Relaxed structures: P63/mmc BN(0001) on F-43m ErNiSb(110)

10 cells of BN(0001) on 2 of ErNiSb(110), with [1-100] along [1-10]; the film is strained by +2.0% and −0.1% in the plane and +0.6% along its normal. The learned potential PET-MAD placed the film on the substrate, for up to three pairs of terminations. DFT then relaxed up to 6 Å on each side of the interface, with the rest of the substrate held and the rest of the film rigid, and the same atoms of each slab alone.

The interface (60 B, 20 Er, 60 N, 20 Ni and 20 Sb atoms), relaxed in r2SCAN+rVV10:
180
Lattice="4.4206 0 0 0 12.5032 0 0 0 53.76" pbc="T T F"
Sb 2.21 0.061 6.819
Sb 2.21 6.313 6.819
Er 2.207 3.178 6.874
Er 2.207 9.43 6.874
Ni 4.417 1.495 7.071
Ni 4.417 7.746 7.071
Er 0 0.001 9.145
Sb 4.418 3.139 9.12
Ni 2.21 4.662 9.139
Er 0 6.253 9.145
Sb 4.418 9.39 9.12
Ni 2.21 10.914 9.139
Sb 2.21 0 11.384
Ni 0 1.563 11.384
Er 2.21 3.126 11.384
Sb 2.21 6.252 11.384
Ni 0 7.814 11.384
Er 2.21 9.377 11.384
Er 0 0 13.594
Sb 0 3.126 13.594
Ni 2.21 4.689 13.594
Er 0 6.252 13.594
Sb 0 9.377 13.594
Ni 2.21 10.94 13.594
Sb 2.21 0 15.805
Ni 0 1.563 15.805
Er 2.21 3.126 15.805
Sb 2.21 6.252 15.805
Ni 0 7.814 15.805
Er 2.21 9.377 15.805
Er 0 0 18.015
Sb 0 3.126 18.015
Ni 2.21 4.689 18.015
Er 0 6.252 18.015
Sb 0 9.377 18.015
Ni 2.21 10.94 18.015
Sb 2.21 0 20.225
Ni 0 1.563 20.225
Er 2.21 3.126 20.225
Sb 2.21 6.252 20.225
Ni 0 7.814 20.225
Er 2.21 9.377 20.225
Sb 4.42 3.117 22.427
Ni 2.21 4.697 22.422
Er 4.42 6.239 22.436
Sb 4.42 9.371 22.429
Ni 2.209 10.949 22.428
Er 4.42 12.491 22.445
Ni 4.419 1.496 24.646
Er 2.208 3.127 24.631
Ni 4.419 7.753 24.637
Er 2.209 9.388 24.643
Sb 2.209 0.026 24.678
Sb 2.209 6.28 24.655
Ni 2.208 4.675 26.648
Ni 2.209 10.928 26.683
Er 4.419 6.265 26.849
Er 4.416 0.019 26.9
Sb 4.417 3.154 26.851
Sb 4.418 9.399 26.869
N 0.075 0.131 29.981
B 1.554 0.135 30.073
N 2.287 1.385 30.139
B 3.755 1.395 30.131
N 2.284 11.384 30.122
B 3.752 11.374 30.127
B 1.541 2.636 30.238
B 1.538 10.131 30.209
N 0.076 2.628 30.303
N 2.285 3.882 30.294
B 3.751 3.875 30.283
N 0.071 5.132 30.28
B 1.542 5.127 30.285
N 2.28 6.385 30.29
B 3.749 6.382 30.312
N 0.068 7.631 30.306
B 1.538 7.641 30.295
N 2.281 8.887 30.281
B 3.747 8.888 30.263
N 0.072 10.139 30.263
B 0.032 0.144 33.489
N 1.5 0.14 33.482
B 2.241 1.391 33.495
N 3.709 1.393 33.494
B 0.034 2.643 33.506
N 1.503 2.641 33.511
B 2.243 3.893 33.522
N 3.711 3.893 33.523
B 0.031 5.144 33.531
N 1.5 5.143 33.53
B 2.243 6.392 33.534
N 3.711 6.395 33.532
B 0.035 7.644 33.528
N 1.504 7.643 33.529
B 2.245 8.895 33.518
N 3.714 8.895 33.519
B 0.033 10.146 33.501
N 1.501 10.145 33.504
B 2.243 11.394 33.491
N 3.711 11.397 33.488
N 0.055 0.148 36.781
B 1.524 0.148 36.781
N 2.266 1.398 36.781
B 3.734 1.399 36.781
N 0.055 2.649 36.781
B 1.524 2.649 36.781
N 2.266 3.899 36.781
B 3.734 3.899 36.781
N 0.055 5.149 36.781
B 1.524 5.149 36.781
N 2.266 6.4 36.781
B 3.734 6.4 36.781
N 0.055 7.65 36.781
B 1.524 7.65 36.781
N 2.266 8.9 36.781
B 3.734 8.9 36.781
N 0.055 10.151 36.781
B 1.524 10.151 36.781
N 2.266 11.401 36.781
B 3.734 11.401 36.781
B 0.051 0.15 40.037
N 1.52 0.15 40.037
B 2.262 1.4 40.037
N 3.73 1.4 40.037
B 0.051 2.651 40.037
N 1.52 2.651 40.037
B 2.262 3.901 40.037
N 3.73 3.901 40.037
B 0.051 5.151 40.037
N 1.52 5.151 40.037
B 2.262 6.402 40.037
N 3.73 6.402 40.037
B 0.051 7.652 40.037
N 1.52 7.652 40.037
B 2.262 8.902 40.037
N 3.73 8.902 40.037
B 0.051 10.152 40.037
N 1.52 10.152 40.037
B 2.262 11.403 40.037
N 3.73 11.403 40.037
N 0.061 0.135 43.423
B 1.53 0.134 43.424
N 2.271 1.385 43.423
B 3.74 1.384 43.424
N 0.061 2.635 43.423
B 1.53 2.635 43.424
N 2.271 3.885 43.423
B 3.74 3.885 43.424
N 0.061 5.136 43.423
B 1.53 5.136 43.424
N 2.271 6.386 43.423
B 3.74 6.386 43.424
N 0.061 7.636 43.423
B 1.53 7.636 43.424
N 2.271 8.887 43.423
B 3.74 8.886 43.424
N 0.061 10.137 43.423
B 1.53 10.137 43.424
N 2.271 11.387 43.423
B 3.74 11.387 43.424
B 0.057 0.145 46.773
N 1.525 0.146 46.774
B 2.267 1.396 46.773
N 3.735 1.396 46.774
B 0.057 2.646 46.773
N 1.525 2.646 46.774
B 2.267 3.896 46.773
N 3.735 3.896 46.774
B 0.057 5.147 46.773
N 1.525 5.147 46.774
B 2.267 6.397 46.773
N 3.735 6.397 46.774
B 0.057 7.647 46.773
N 1.525 7.647 46.774
B 2.267 8.898 46.773
N 3.735 8.898 46.774
B 0.057 10.148 46.773
N 1.525 10.148 46.774
B 2.267 11.398 46.773
N 3.735 11.399 46.774

The strained slab of P63/mmc BN(0001) alone (60 B and 60 N atoms), relaxed in r2SCAN+rVV10:
120
Lattice="4.4206 0 0 0 12.5032 0 0 0 30.24" pbc="T T F"
N 0.045 0.165 6.755
B 1.514 0.165 6.755
N 2.255 1.415 6.755
B 3.724 1.415 6.756
N 0.045 2.666 6.755
B 1.514 2.666 6.755
N 2.255 3.916 6.755
B 3.724 3.916 6.755
N 0.045 5.167 6.755
B 1.514 5.166 6.756
N 2.255 6.417 6.755
B 3.724 6.417 6.756
N 0.045 7.667 6.755
B 1.514 7.667 6.755
N 2.255 8.918 6.755
B 3.724 8.918 6.755
N 0.045 10.168 6.755
B 1.514 10.168 6.755
N 2.255 11.418 6.755
B 3.724 11.418 6.755
B 0.018 0.17 10.106
N 1.486 0.17 10.106
B 2.228 1.421 10.106
N 3.696 1.421 10.106
B 0.018 2.671 10.106
N 1.486 2.671 10.106
B 2.228 3.921 10.106
N 3.696 3.921 10.106
B 0.018 5.172 10.106
N 1.486 5.172 10.106
B 2.228 6.422 10.106
N 3.696 6.422 10.106
B 0.018 7.672 10.106
N 1.486 7.672 10.106
B 2.228 8.923 10.106
N 3.696 8.923 10.106
B 0.018 10.173 10.106
N 1.486 10.173 10.106
B 2.228 11.423 10.106
N 3.696 11.423 10.106
N 0.021 0.175 13.491
B 1.49 0.175 13.492
N 2.232 1.425 13.491
B 3.7 1.425 13.492
N 0.021 2.675 13.491
B 1.49 2.676 13.492
N 2.232 3.926 13.491
B 3.7 3.926 13.492
N 0.021 5.176 13.491
B 1.49 5.176 13.492
N 2.232 6.426 13.491
B 3.7 6.427 13.492
N 0.021 7.677 13.491
B 1.49 7.677 13.492
N 2.232 8.927 13.491
B 3.7 8.927 13.492
N 0.021 10.177 13.491
B 1.49 10.178 13.492
N 2.232 11.428 13.491
B 3.7 11.428 13.492
B 0.017 0.177 16.748
N 1.486 0.177 16.748
B 2.228 1.427 16.748
N 3.696 1.427 16.748
B 0.017 2.677 16.748
N 1.486 2.677 16.748
B 2.228 3.928 16.748
N 3.696 3.928 16.748
B 0.017 5.178 16.748
N 1.486 5.178 16.748
B 2.228 6.428 16.748
N 3.696 6.428 16.748
B 0.017 7.679 16.748
N 1.486 7.678 16.748
B 2.228 8.929 16.748
N 3.696 8.929 16.748
B 0.017 10.179 16.748
N 1.486 10.179 16.748
B 2.228 11.43 16.748
N 3.696 11.43 16.748
N 0.027 0.161 20.134
B 1.496 0.161 20.135
N 2.237 1.412 20.134
B 3.707 1.411 20.135
N 0.027 2.662 20.134
B 1.496 2.662 20.135
N 2.237 3.912 20.134
B 3.707 3.912 20.135
N 0.027 5.162 20.134
B 1.496 5.162 20.135
N 2.237 6.413 20.134
B 3.707 6.412 20.135
N 0.027 7.663 20.134
B 1.496 7.663 20.135
N 2.237 8.914 20.134
B 3.707 8.913 20.135
N 0.027 10.164 20.134
B 1.496 10.163 20.135
N 2.237 11.414 20.134
B 3.707 11.414 20.135
B 0.023 0.172 23.484
N 1.491 0.172 23.485
B 2.233 1.423 23.484
N 3.701 1.423 23.485
B 0.023 2.673 23.484
N 1.491 2.673 23.485
B 2.233 3.923 23.484
N 3.701 3.923 23.485
B 0.023 5.173 23.484
N 1.491 5.174 23.485
B 2.233 6.424 23.484
N 3.701 6.424 23.485
B 0.023 7.674 23.484
N 1.491 7.674 23.485
B 2.233 8.925 23.484
N 3.701 8.925 23.485
B 0.023 10.175 23.484
N 1.491 10.175 23.485
B 2.233 11.425 23.484
N 3.701 11.425 23.485
